Relaxed structures from a DFT study of Ru at the Σ13 (431)[-111] symmetric tilt grain boundary in bcc Mo

They can include metastable forms and reference structures, such as a clean host or a free molecule. Learned potentials proposed many of the starting structures, and made any amorphous part.

A periodic cell (Mo159Ru), relaxed in r2SCAN with the first 24 atoms held:
160
Lattice="10.9146 0 0 -4.5478 9.2756 0 0 0 25.2111" pbc="T T T"
Mo 1.447 1.663 0.618
Mo 4.175 1.663 0.618
Mo 6.904 1.663 0.618
Mo 9.633 1.663 0.618
Mo -2.049 4.208 0.898
Mo 0.68 4.208 0.898
Mo 3.409 4.208 0.898
Mo 6.138 4.208 0.898
Mo -2.865 6.838 1.715
Mo -0.137 6.838 1.715
Mo 2.592 6.838 1.715
Mo 5.321 6.838 1.715
Mo -0.591 2.2 23.496
Mo 2.138 2.2 23.496
Mo 4.866 2.2 23.496
Mo 7.595 2.2 23.496
Mo -4.323 8.845 24.313
Mo -1.594 8.845 24.313
Mo 1.135 8.845 24.313
Mo 3.864 8.845 24.313
Mo -0.827 6.301 24.593
Mo 1.902 6.301 24.593
Mo 4.63 6.301 24.593
Mo 7.359 6.301 24.593
Mo -3.892 9.243 2.33
Mo -1.165 9.243 2.331
Mo 1.561 9.245 2.334
Mo 4.292 9.244 2.334
Mo -0.265 2.52 2.944
Mo 2.463 2.519 2.944
Mo 5.191 2.518 2.945
Mo 7.92 2.519 2.943
Mo -1.123 4.978 3.457
Mo 1.605 4.977 3.459
Mo 4.336 4.978 3.457
Mo 7.063 4.977 3.457
Mo -2.055 7.48 4.162
Mo 0.674 7.481 4.163
Mo 3.403 7.479 4.162
Mo 6.135 7.478 4.164
Mo 1.581 0.709 4.777
Mo 4.301 0.712 4.786
Mo 7.037 0.709 4.777
Mo 9.764 0.706 4.77
Mo 0.658 3.211 5.382
Mo 3.385 3.212 5.381
Mo 6.115 3.211 5.378
Mo 8.844 3.211 5.379
Mo -0.222 5.697 5.971
Mo 2.508 5.701 5.969
Mo 5.236 5.698 5.971
Mo 7.97 5.694 5.977
Mo -3.886 8.214 6.644
Mo -1.16 8.213 6.644
Mo 1.572 8.21 6.64
Mo 4.301 8.209 6.639
Mo -0.228 1.414 7.213
Mo 5.238 1.422 7.234
Mo 7.973 1.421 7.233
Mo 2.489 1.43 7.257
Mo 1.591 3.935 7.827
Mo 4.314 3.922 7.835
Mo 7.047 3.923 7.834
Mo -1.123 3.91 7.851
Mo -2.05 6.42 8.447
Mo 0.674 6.427 8.446
Mo 3.411 6.436 8.449
Mo 6.136 6.43 8.448
Mo -2.985 8.932 9.164
Mo -0.263 8.934 9.15
Mo 2.476 8.931 9.15
Mo 5.219 8.952 9.164
Ru 0.694 2.099 9.658
Mo 3.451 2.117 9.668
Mo 6.164 2.113 9.663
Mo 8.882 2.111 9.666
Mo -0.209 4.688 10.28
Mo 2.503 4.653 10.263
Mo 5.243 4.662 10.277
Mo 7.982 4.662 10.276
Mo -1.244 7.078 10.896
Mo 1.486 7.071 10.89
Mo 4.21 7.063 10.892
Mo 6.947 7.064 10.884
Mo 2.465 0.416 11.674
Mo 5.215 0.419 11.702
Mo 7.954 0.425 11.707
Mo 10.661 0.41 11.757
Mo -0.979 2.952 11.959
Mo 1.738 2.966 11.985
Mo 4.446 2.962 11.987
Mo 7.185 2.966 11.986
Mo -3.276 7.604 13.217
Mo -0.545 7.618 13.224
Mo 2.184 7.61 13.222
Mo 4.906 7.592 13.227
Mo 0.22 5.062 13.494
Mo 2.94 5.057 13.497
Mo 5.674 5.057 13.5
Mo 8.414 5.056 13.492
Mo 1.036 2.437 14.305
Mo 3.76 2.437 14.321
Mo 6.496 2.431 14.318
Mo 9.224 2.43 14.304
Mo 2.061 0.029 14.928
Mo 4.793 0.029 14.937
Mo 7.522 0.025 14.934
Mo 10.249 0.027 14.926
Mo 6.624 6.749 15.544
Mo -1.565 6.752 15.545
Mo 1.163 6.751 15.544
Mo 3.892 6.751 15.548
Mo -0.707 4.292 16.053
Mo 2.018 4.296 16.058
Mo 4.749 4.294 16.057
Mo 7.48 4.292 16.054
Mo 0.219 1.788 16.762
Mo 2.947 1.792 16.762
Mo 5.679 1.79 16.763
Mo 8.41 1.789 16.76
Mo -3.411 8.563 17.375
Mo -0.683 8.563 17.377
Mo 2.046 8.563 17.379
Mo 4.776 8.561 17.378
Mo -2.488 6.059 17.978
Mo 0.239 6.059 17.98
Mo 2.968 6.059 17.979
Mo 5.699 6.059 17.979
Mo -1.609 3.572 18.57
Mo 1.12 3.572 18.57
Mo 3.848 3.572 18.571
Mo 6.578 3.572 18.57
Mo 2.054 1.06 19.242
Mo 4.782 1.06 19.242
Mo 7.512 1.06 19.24
Mo 10.241 1.06 19.24
Mo -1.614 7.848 19.832
Mo 1.115 7.849 19.832
Mo 3.844 7.849 19.832
Mo 6.573 7.849 19.832
Mo -0.692 5.345 20.434
Mo 2.037 5.345 20.434
Mo 4.765 5.345 20.434
Mo 7.494 5.345 20.434
Mo 0.224 2.842 21.049
Mo 2.952 2.842 21.05
Mo 5.681 2.842 21.049
Mo 8.41 2.842 21.049
Mo 1.153 0.338 21.754
Mo 3.882 0.338 21.755
Mo 6.611 0.338 21.755
Mo 9.339 0.338 21.755
Mo -2.538 7.155 22.267
Mo 0.191 7.156 22.267
Mo 2.919 7.156 22.267
Mo 5.648 7.155 22.267
Mo -1.617 4.606 22.88
Mo 1.111 4.606 22.881
Mo 3.84 4.606 22.88
Mo 6.569 4.606 22.881

A slab (Mo159Ru), relaxed in r2SCAN with the first 24 atoms held:
160
Lattice="10.9146 0 0 -4.5478 9.2756 0 0 0 36.94" pbc="T T F"
Mo -0.585 2.224 16.757
Mo 2.144 2.224 16.757
Mo 4.873 2.224 16.757
Mo 7.601 2.224 16.757
Mo -4.319 8.871 17.565
Mo -1.59 8.871 17.565
Mo 1.139 8.871 17.565
Mo 3.868 8.871 17.565
Mo -0.819 6.332 17.856
Mo 1.911 6.332 17.856
Mo 4.639 6.332 17.856
Mo 7.368 6.332 17.856
Mo 1.452 1.682 19.084
Mo 4.18 1.682 19.084
Mo 6.909 1.682 19.084
Mo 9.638 1.682 19.084
Mo -2.052 4.222 19.363
Mo 0.677 4.222 19.363
Mo 3.405 4.222 19.363
Mo 6.134 4.222 19.363
Mo -2.862 6.845 20.187
Mo -0.134 6.845 20.187
Mo 2.595 6.845 20.187
Mo 5.324 6.845 20.187
Mo -3.422 7.449 6.495
Mo -0.693 7.449 6.495
Mo 2.036 7.449 6.495
Mo 4.764 7.449 6.495
Mo 0.18 5.029 7.017
Mo 2.909 5.029 7.017
Mo 5.637 5.029 7.017
Mo 8.366 5.029 7.017
Mo 1.141 2.527 7.618
Mo 3.87 2.527 7.618
Mo 6.599 2.527 7.618
Mo 9.327 2.527 7.618
Mo 2.034 0.052 8.11
Mo 4.762 0.052 8.11
Mo 7.491 0.052 8.11
Mo 10.22 0.052 8.11
Mo -1.567 6.814 8.769
Mo 1.162 6.814 8.769
Mo 3.89 6.814 8.769
Mo 6.619 6.814 8.769
Mo -0.68 4.311 9.372
Mo 2.049 4.311 9.372
Mo 4.777 4.311 9.372
Mo 7.506 4.311 9.372
Mo 0.263 1.812 9.998
Mo 2.992 1.812 9.998
Mo 5.721 1.812 9.998
Mo 8.449 1.812 9.998
Mo -3.395 8.61 10.602
Mo -0.666 8.61 10.602
Mo 2.063 8.61 10.602
Mo 4.791 8.61 10.602
Mo -2.492 6.097 11.256
Mo 0.236 6.097 11.256
Mo 2.965 6.097 11.256
Mo 5.694 6.098 11.256
Mo -1.598 3.587 11.849
Mo 1.131 3.587 11.849
Mo 3.86 3.587 11.849
Mo 6.588 3.587 11.849
Mo 2.063 1.083 12.498
Mo 4.792 1.083 12.498
Mo 7.52 1.083 12.498
Mo 10.249 1.083 12.498
Mo -1.614 7.886 13.09
Mo 1.115 7.886 13.09
Mo 3.844 7.886 13.09
Mo 6.572 7.886 13.09
Mo -0.674 5.38 13.701
Mo 2.054 5.38 13.701
Mo 4.783 5.38 13.701
Mo 7.511 5.38 13.701
Mo 0.237 2.874 14.312
Mo 2.965 2.874 14.312
Mo 5.694 2.874 14.312
Mo 8.423 2.874 14.312
Mo 1.164 0.369 15.008
Mo 3.893 0.369 15.008
Mo 6.621 0.369 15.008
Mo 9.35 0.369 15.008
Mo -2.529 7.183 15.521
Mo 0.2 7.182 15.521
Mo 2.928 7.183 15.521
Mo 5.657 7.183 15.521
Mo -1.609 4.632 16.148
Mo 1.12 4.632 16.149
Mo 3.848 4.632 16.148
Mo 6.577 4.632 16.148
Mo -3.889 9.256 20.794
Mo -1.16 9.256 20.793
Mo 1.569 9.255 20.793
Mo 4.297 9.256 20.794
Mo -0.262 2.533 21.413
Mo 2.467 2.532 21.416
Mo 5.195 2.533 21.416
Mo 7.924 2.533 21.416
Mo -1.114 4.992 21.931
Mo 1.614 4.992 21.931
Mo 4.342 4.991 21.931
Mo 7.071 4.992 21.931
Mo -2.042 7.497 22.629
Mo 0.686 7.497 22.629
Mo 3.414 7.497 22.63
Mo 6.143 7.495 22.627
Mo 1.591 0.728 23.237
Mo 4.322 0.728 23.238
Mo 7.046 0.728 23.239
Mo 9.779 0.728 23.238
Mo 0.656 3.234 23.846
Mo 8.839 3.232 23.848
Mo 3.382 3.234 23.85
Mo 6.11 3.235 23.851
Mo -0.217 5.706 24.441
Mo 2.512 5.704 24.443
Mo 5.24 5.706 24.442
Mo 7.968 5.707 24.439
Mo -3.875 8.209 25.088
Mo -1.148 8.211 25.089
Mo 1.58 8.211 25.09
Mo 4.309 8.211 25.089
Mo -0.227 1.443 25.68
Mo 2.508 1.445 25.681
Mo 5.229 1.449 25.691
Mo 7.958 1.446 25.682
Mo -1.132 3.961 26.33
Mo 1.603 3.956 26.35
Mo 4.328 3.958 26.347
Mo 7.058 3.96 26.338
Mo -2.013 6.436 26.938
Mo 0.714 6.432 26.942
Mo 3.442 6.436 26.942
Mo 6.171 6.438 26.945
Mo -2.953 8.936 27.571
Mo -0.231 8.941 27.566
Mo 2.5 8.938 27.569
Mo 5.228 8.933 27.564
Mo 0.674 2.153 28.138
Mo 3.42 2.16 28.178
Mo 6.158 2.164 28.177
Mo 8.882 2.165 28.167
Mo -0.242 4.663 28.818
Mo 5.202 4.665 28.843
Mo 7.95 4.667 28.832
Mo 2.488 4.705 28.857
Mo 1.599 7.145 29.312
Mo -1.142 7.153 29.322
Mo 4.325 7.153 29.326
Mo 7.047 7.155 29.321
Mo 2.489 0.332 29.923
Mo 5.159 0.394 29.932
Mo 7.918 0.387 29.92
Mo 10.641 0.399 29.893
Ru 1.606 2.788 30.338
Mo -1.171 2.814 30.447
Mo 4.323 2.795 30.457
Mo 7.051 2.799 30.463

A slab (Mo159Ru), relaxed in r2SCAN with the first 24 atoms held:
160
Lattice="10.9146 0 0 -4.5478 9.2756 0 0 0 36.94" pbc="T T F"
Mo -0.585 2.224 16.757
Mo 2.144 2.224 16.757
Mo 4.873 2.224 16.757
Mo 7.601 2.224 16.757
Mo -4.319 8.871 17.565
Mo -1.59 8.871 17.565
Mo 1.139 8.871 17.565
Mo 3.868 8.871 17.565
Mo -0.819 6.332 17.856
Mo 1.911 6.332 17.856
Mo 4.639 6.332 17.856
Mo 7.368 6.332 17.856
Mo 1.452 1.682 19.084
Mo 4.18 1.682 19.084
Mo 6.909 1.682 19.084
Mo 9.638 1.682 19.084
Mo -2.052 4.222 19.363
Mo 0.677 4.222 19.363
Mo 3.405 4.222 19.363
Mo 6.134 4.222 19.363
Mo -2.862 6.845 20.187
Mo -0.134 6.845 20.187
Mo 2.595 6.845 20.187
Mo 5.324 6.845 20.187
Mo -3.425 7.437 6.494
Mo -0.697 7.437 6.494
Mo 2.032 7.437 6.494
Mo 4.761 7.437 6.494
Mo 0.177 5.017 7.017
Mo 2.905 5.017 7.016
Mo 5.634 5.017 7.017
Mo 8.362 5.017 7.016
Mo 1.138 2.516 7.617
Mo 3.866 2.516 7.617
Mo 6.595 2.516 7.617
Mo 9.324 2.516 7.617
Mo 2.03 0.041 8.108
Mo 4.758 0.041 8.108
Mo 7.487 0.041 8.108
Mo 10.216 0.041 8.109
Mo -1.571 6.804 8.769
Mo 1.158 6.804 8.769
Mo 3.886 6.804 8.769
Mo 6.615 6.804 8.769
Mo -0.683 4.302 9.371
Mo 2.045 4.302 9.371
Mo 4.774 4.302 9.371
Mo 7.503 4.302 9.371
Mo 0.26 1.803 9.998
Mo 2.989 1.803 9.998
Mo 5.717 1.803 9.998
Mo 8.446 1.803 9.998
Mo -3.398 8.601 10.601
Mo -0.67 8.601 10.601
Mo 2.059 8.601 10.601
Mo 4.788 8.601 10.601
Mo -2.495 6.09 11.256
Mo 0.233 6.09 11.256
Mo 2.962 6.09 11.256
Mo 5.691 6.09 11.256
Mo -1.6 3.58 11.849
Mo 1.128 3.58 11.849
Mo 3.857 3.58 11.849
Mo 6.586 3.58 11.849
Mo 2.061 1.077 12.498
Mo 4.789 1.077 12.498
Mo 7.518 1.077 12.498
Mo 10.246 1.077 12.498
Mo -1.616 7.881 13.089
Mo 1.113 7.881 13.089
Mo 3.841 7.881 13.089
Mo 6.57 7.881 13.089
Mo -0.676 5.375 13.7
Mo 2.052 5.375 13.7
Mo 4.781 5.375 13.7
Mo 7.51 5.375 13.7
Mo 0.235 2.87 14.312
Mo 2.964 2.87 14.312
Mo 5.692 2.87 14.311
Mo 8.421 2.87 14.312
Mo 1.163 0.366 15.008
Mo 3.891 0.366 15.008
Mo 6.62 0.366 15.008
Mo 9.348 0.366 15.008
Mo -2.531 7.18 15.521
Mo 0.198 7.18 15.521
Mo 2.927 7.18 15.521
Mo 5.656 7.18 15.521
Mo -1.61 4.63 16.149
Mo 1.119 4.63 16.149
Mo 3.848 4.63 16.149
Mo 6.576 4.63 16.149
Mo -3.89 9.254 20.791
Mo -1.16 9.254 20.793
Mo 1.567 9.254 20.792
Mo 4.295 9.253 20.793
Mo -0.264 2.527 21.416
Mo 2.466 2.529 21.417
Mo 5.194 2.529 21.417
Mo 7.923 2.53 21.415
Mo -1.116 4.989 21.932
Mo 1.612 4.986 21.929
Mo 4.34 4.988 21.93
Mo 7.067 4.987 21.932
Mo -2.046 7.491 22.629
Mo 0.685 7.494 22.629
Mo 3.413 7.493 22.629
Mo 6.141 7.492 22.629
Mo 1.59 0.723 23.238
Mo 4.319 0.723 23.237
Mo 7.047 0.722 23.238
Mo 9.78 0.723 23.237
Mo 0.655 3.226 23.849
Mo 8.836 3.226 23.848
Mo 3.38 3.229 23.85
Mo 6.109 3.23 23.85
Mo -0.223 5.695 24.435
Mo 2.51 5.699 24.44
Mo 5.236 5.7 24.446
Mo 7.966 5.701 24.44
Mo -3.878 8.203 25.09
Mo -1.153 8.204 25.089
Mo 1.575 8.2 25.094
Mo 4.307 8.202 25.091
Mo -0.224 1.439 25.684
Mo 2.506 1.435 25.686
Mo 5.23 1.437 25.682
Mo 7.963 1.442 25.677
Mo -1.131 3.949 26.335
Mo 7.057 3.949 26.339
Mo 1.605 3.955 26.349
Mo 4.324 3.952 26.345
Mo -2.017 6.43 26.949
Mo 0.697 6.416 26.915
Mo 3.435 6.428 26.94
Mo 6.167 6.426 26.944
Mo -2.959 8.922 27.568
Mo -0.228 8.923 27.571
Mo 2.505 8.946 27.556
Mo 5.229 8.918 27.567
Mo 3.432 2.145 28.172
Mo 6.155 2.145 28.169
Mo 0.705 2.153 28.17
Mo 8.886 2.151 28.171
Mo -0.234 4.68 28.814
Mo 5.2 4.665 28.837
Mo 7.942 4.666 28.832
Mo 2.479 4.663 28.872
Ru 1.611 7.142 29.202
Mo -1.158 7.149 29.333
Mo 4.34 7.126 29.321
Mo 7.047 7.137 29.337
Mo 2.47 0.349 29.923
Mo 7.888 0.349 29.896
Mo 5.149 0.357 29.94
Mo 10.626 0.361 29.915
Mo -1.164 2.782 30.43
Mo 1.585 2.787 30.436
Mo 7.019 2.769 30.445
Mo 4.317 2.774 30.455

A slab (Mo159Ru), relaxed in r2SCAN with the first 24 atoms held:
160
Lattice="10.9146 0 0 -4.5478 9.2756 0 0 0 36.94" pbc="T T F"
Mo -0.585 2.224 16.757
Mo 2.144 2.224 16.757
Mo 4.873 2.224 16.757
Mo 7.601 2.224 16.757
Mo -4.319 8.871 17.565
Mo -1.59 8.871 17.565
Mo 1.139 8.871 17.565
Mo 3.868 8.871 17.565
Mo -0.819 6.332 17.856
Mo 1.911 6.332 17.856
Mo 4.639 6.332 17.856
Mo 7.368 6.332 17.856
Mo 1.452 1.682 19.084
Mo 4.18 1.682 19.084
Mo 6.909 1.682 19.084
Mo 9.638 1.682 19.084
Mo -2.052 4.222 19.363
Mo 0.677 4.222 19.363
Mo 3.405 4.222 19.363
Mo 6.134 4.222 19.363
Mo -2.862 6.845 20.187
Mo -0.134 6.845 20.187
Mo 2.595 6.845 20.187
Mo 5.324 6.845 20.187
Mo -3.423 7.447 6.495
Mo -0.695 7.447 6.495
Mo 2.034 7.447 6.495
Mo 4.763 7.447 6.495
Mo 0.179 5.027 7.018
Mo 2.907 5.027 7.018
Mo 5.636 5.027 7.018
Mo 8.364 5.027 7.018
Mo 1.14 2.526 7.619
Mo 3.869 2.526 7.619
Mo 6.598 2.526 7.619
Mo 9.326 2.526 7.619
Mo 2.032 0.051 8.11
Mo 4.761 0.051 8.11
Mo 7.49 0.051 8.11
Mo 10.218 0.051 8.11
Mo -1.568 6.812 8.77
Mo 1.161 6.812 8.77
Mo 3.889 6.812 8.77
Mo 6.618 6.812 8.77
Mo -0.681 4.31 9.373
Mo 2.048 4.31 9.373
Mo 4.776 4.31 9.373
Mo 7.505 4.31 9.373
Mo 0.262 1.811 9.999
Mo 2.991 1.811 9.999
Mo 5.72 1.811 9.999
Mo 8.448 1.811 9.999
Mo -3.396 8.608 10.602
Mo -0.667 8.608 10.602
Mo 2.062 8.608 10.602
Mo 4.79 8.608 10.602
Mo -2.493 6.096 11.257
Mo 0.236 6.096 11.257
Mo 2.964 6.096 11.257
Mo 5.693 6.096 11.257
Mo -1.598 3.586 11.85
Mo 1.13 3.586 11.85
Mo 3.859 3.586 11.85
Mo 6.588 3.586 11.85
Mo 2.062 1.082 12.499
Mo 4.791 1.082 12.499
Mo 7.52 1.082 12.499
Mo 10.248 1.082 12.499
Mo -1.614 7.885 13.09
Mo 1.114 7.885 13.091
Mo 3.843 7.885 13.09
Mo 6.572 7.885 13.09
Mo -0.675 5.379 13.701
Mo 2.054 5.379 13.701
Mo 4.782 5.379 13.701
Mo 7.511 5.379 13.701
Mo 0.236 2.873 14.312
Mo 2.965 2.873 14.312
Mo 5.694 2.873 14.312
Mo 8.422 2.873 14.312
Mo 1.163 0.369 15.008
Mo 3.892 0.368 15.008
Mo 6.621 0.368 15.008
Mo 9.349 0.368 15.008
Mo -2.53 7.182 15.521
Mo 0.199 7.182 15.522
Mo 2.928 7.182 15.522
Mo 5.656 7.182 15.522
Mo -1.609 4.631 16.149
Mo 1.12 4.631 16.149
Mo 3.848 4.632 16.149
Mo 6.577 4.631 16.149
Mo -3.889 9.255 20.79
Mo -1.161 9.255 20.793
Mo 1.568 9.256 20.793
Mo 4.298 9.256 20.794
Mo -0.261 2.532 21.416
Mo 2.466 2.532 21.416
Mo 5.194 2.532 21.416
Mo 7.924 2.532 21.415
Mo -1.115 4.991 21.932
Mo 1.614 4.991 21.931
Mo 4.343 4.992 21.931
Mo 7.071 4.99 21.929
Mo -2.044 7.496 22.629
Mo 0.687 7.496 22.629
Mo 3.412 7.496 22.63
Mo 6.143 7.497 22.63
Mo 1.593 0.729 23.237
Mo 4.321 0.728 23.238
Mo 7.05 0.727 23.238
Mo 9.777 0.727 23.237
Mo 0.656 3.233 23.848
Mo 6.113 3.234 23.848
Mo 8.84 3.233 23.848
Mo 3.382 3.232 23.85
Mo -0.216 5.705 24.439
Mo 2.513 5.707 24.442
Mo 5.24 5.703 24.439
Mo 7.97 5.705 24.441
Mo -3.881 8.205 25.088
Mo -1.146 8.209 25.086
Mo 1.576 8.212 25.095
Mo 4.307 8.21 25.092
Mo -0.224 1.444 25.68
Mo 2.503 1.439 25.69
Mo 5.233 1.447 25.683
Mo 7.962 1.445 25.684
Mo -1.124 3.952 26.339
Mo 1.604 3.958 26.338
Mo 4.335 3.966 26.332
Mo 7.064 3.959 26.34
Mo -2.007 6.433 26.945
Mo 0.71 6.435 26.94
Mo 3.447 6.439 26.944
Mo 6.17 6.436 26.946
Mo -2.97 8.92 27.534
Mo -0.237 8.937 27.573
Mo 2.493 8.935 27.57
Mo 5.228 8.942 27.575
Mo 0.703 2.157 28.169
Mo 3.449 2.184 28.159
Mo 6.159 2.154 28.17
Mo 8.886 2.158 28.172
Mo -0.235 4.667 28.835
Mo 2.472 4.673 28.842
Mo 5.216 4.673 28.838
Mo 7.945 4.675 28.835
Mo -1.125 7.132 29.328
Mo 1.572 7.149 29.321
Mo 4.323 7.158 29.324
Mo 7.064 7.17 29.294
Ru 2.44 0.404 29.809
Mo 5.179 0.357 29.927
Mo 7.903 0.37 29.933
Mo 10.612 0.397 29.941
Mo 4.288 2.785 30.418
Mo 7.02 2.777 30.442
Mo -1.129 2.783 30.455
Mo 1.553 2.792 30.45

A slab (Mo160Ru), relaxed in r2SCAN with the first 24 atoms held:
161
Lattice="10.9146 0 0 -4.5478 9.2756 0 0 0 36.94" pbc="T T F"
Mo -0.585 2.224 16.757
Mo 2.144 2.224 16.757
Mo 4.873 2.224 16.757
Mo 7.601 2.224 16.757
Mo -4.319 8.871 17.565
Mo -1.59 8.871 17.565
Mo 1.139 8.871 17.565
Mo 3.868 8.871 17.565
Mo -0.819 6.332 17.856
Mo 1.911 6.332 17.856
Mo 4.639 6.332 17.856
Mo 7.368 6.332 17.856
Mo 1.452 1.682 19.084
Mo 4.18 1.682 19.084
Mo 6.909 1.682 19.084
Mo 9.638 1.682 19.084
Mo -2.052 4.222 19.363
Mo 0.677 4.222 19.363
Mo 3.405 4.222 19.363
Mo 6.134 4.222 19.363
Mo -2.862 6.845 20.187
Mo -0.134 6.845 20.187
Mo 2.595 6.845 20.187
Mo 5.324 6.845 20.187
Mo -3.423 7.447 6.495
Mo -0.694 7.447 6.495
Mo 2.034 7.447 6.495
Mo 4.763 7.447 6.495
Mo 0.179 5.028 7.018
Mo 2.907 5.028 7.018
Mo 5.636 5.028 7.018
Mo 8.365 5.028 7.018
Mo 1.14 2.526 7.619
Mo 3.869 2.526 7.619
Mo 6.598 2.526 7.619
Mo 9.326 2.526 7.619
Mo 2.032 0.051 8.11
Mo 4.761 0.051 8.11
Mo 7.49 0.051 8.11
Mo 10.219 0.051 8.11
Mo -1.568 6.812 8.77
Mo 1.161 6.812 8.77
Mo 3.889 6.812 8.77
Mo 6.618 6.812 8.77
Mo -0.681 4.31 9.373
Mo 2.048 4.31 9.373
Mo 4.776 4.31 9.373
Mo 7.505 4.31 9.373
Mo 0.263 1.811 9.999
Mo 2.991 1.811 9.999
Mo 5.72 1.811 9.999
Mo 8.448 1.811 9.999
Mo -3.396 8.609 10.603
Mo -0.667 8.608 10.603
Mo 2.062 8.608 10.603
Mo 4.79 8.608 10.602
Mo -2.493 6.096 11.257
Mo 0.236 6.096 11.257
Mo 2.964 6.096 11.257
Mo 5.693 6.096 11.257
Mo -1.598 3.587 11.85
Mo 1.131 3.587 11.85
Mo 3.859 3.587 11.85
Mo 6.588 3.587 11.85
Mo 2.062 1.083 12.499
Mo 4.791 1.083 12.499
Mo 7.52 1.082 12.499
Mo 10.248 1.083 12.499
Mo -1.614 7.886 13.09
Mo 1.115 7.885 13.091
Mo 3.843 7.886 13.091
Mo 6.572 7.886 13.09
Mo -0.675 5.379 13.701
Mo 2.054 5.379 13.701
Mo 4.783 5.379 13.701
Mo 7.511 5.379 13.701
Mo 0.236 2.873 14.312
Mo 2.965 2.873 14.312
Mo 5.694 2.873 14.312
Mo 8.422 2.873 14.312
Mo 1.163 0.369 15.008
Mo 3.892 0.369 15.008
Mo 6.62 0.368 15.008
Mo 9.349 0.369 15.008
Mo -2.53 7.182 15.522
Mo 0.199 7.182 15.522
Mo 2.928 7.182 15.521
Mo 5.656 7.182 15.521
Mo -1.609 4.631 16.149
Mo 1.119 4.632 16.149
Mo 3.848 4.631 16.149
Mo 6.577 4.632 16.149
Mo -3.891 9.255 20.792
Mo -1.162 9.255 20.794
Mo 1.566 9.255 20.793
Mo 4.294 9.255 20.793
Mo -0.265 2.531 21.41
Mo 2.465 2.531 21.417
Mo 5.196 2.531 21.414
Mo 7.923 2.532 21.416
Mo -1.116 4.99 21.931
Mo 1.611 4.99 21.93
Mo 4.341 4.992 21.932
Mo 7.07 4.991 21.932
Mo -2.046 7.498 22.627
Mo 0.684 7.498 22.631
Mo 3.412 7.496 22.63
Mo 6.14 7.494 22.627
Mo 1.586 0.729 23.239
Mo 4.319 0.727 23.241
Mo 7.048 0.726 23.24
Mo 9.777 0.728 23.239
Mo 3.388 3.231 23.841
Mo 6.111 3.231 23.847
Mo 8.84 3.231 23.85
Mo 0.657 3.238 23.855
Mo -0.226 5.712 24.434
Mo 2.509 5.706 24.435
Mo 5.237 5.706 24.446
Mo 7.963 5.706 24.443
Mo -3.876 8.212 25.087
Mo -1.154 8.213 25.088
Mo 1.579 8.208 25.095
Mo 4.305 8.208 25.088
Mo -0.235 1.433 25.689
Mo 2.506 1.443 25.682
Mo 5.232 1.442 25.687
Mo 7.955 1.446 25.685
Mo 1.582 3.942 26.299
Mo -1.139 3.955 26.334
Mo 4.33 3.955 26.332
Mo 7.053 3.956 26.333
Mo -2.023 6.44 26.939
Mo 0.699 6.434 26.929
Mo 3.433 6.433 26.951
Mo 6.161 6.448 26.95
Mo -2.955 8.938 27.572
Mo -0.226 8.928 27.571
Mo 2.506 8.92 27.58
Mo 5.226 8.947 27.564
Mo 0.696 2.159 28.157
Mo 3.427 2.169 28.17
Mo 6.154 2.15 28.18
Mo 8.885 2.16 28.176
Mo -0.254 4.676 28.802
Mo 2.44 4.671 28.802
Mo 5.255 4.674 28.841
Mo 7.914 4.672 28.824
Mo -1.128 7.147 29.319
Mo 7.053 7.168 29.323
Mo 1.577 7.162 29.376
Mo 4.331 7.15 29.407
Mo 5.199 0.347 29.94
Mo 2.453 0.412 29.937
Mo 7.903 0.361 29.939
Mo 10.64 0.38 29.92
Mo -1.131 2.791 30.435
Mo 1.57 2.828 30.461
Mo 4.317 2.844 30.473
Mo 6.994 2.791 30.456
Ru 3.436 5.307 30.876
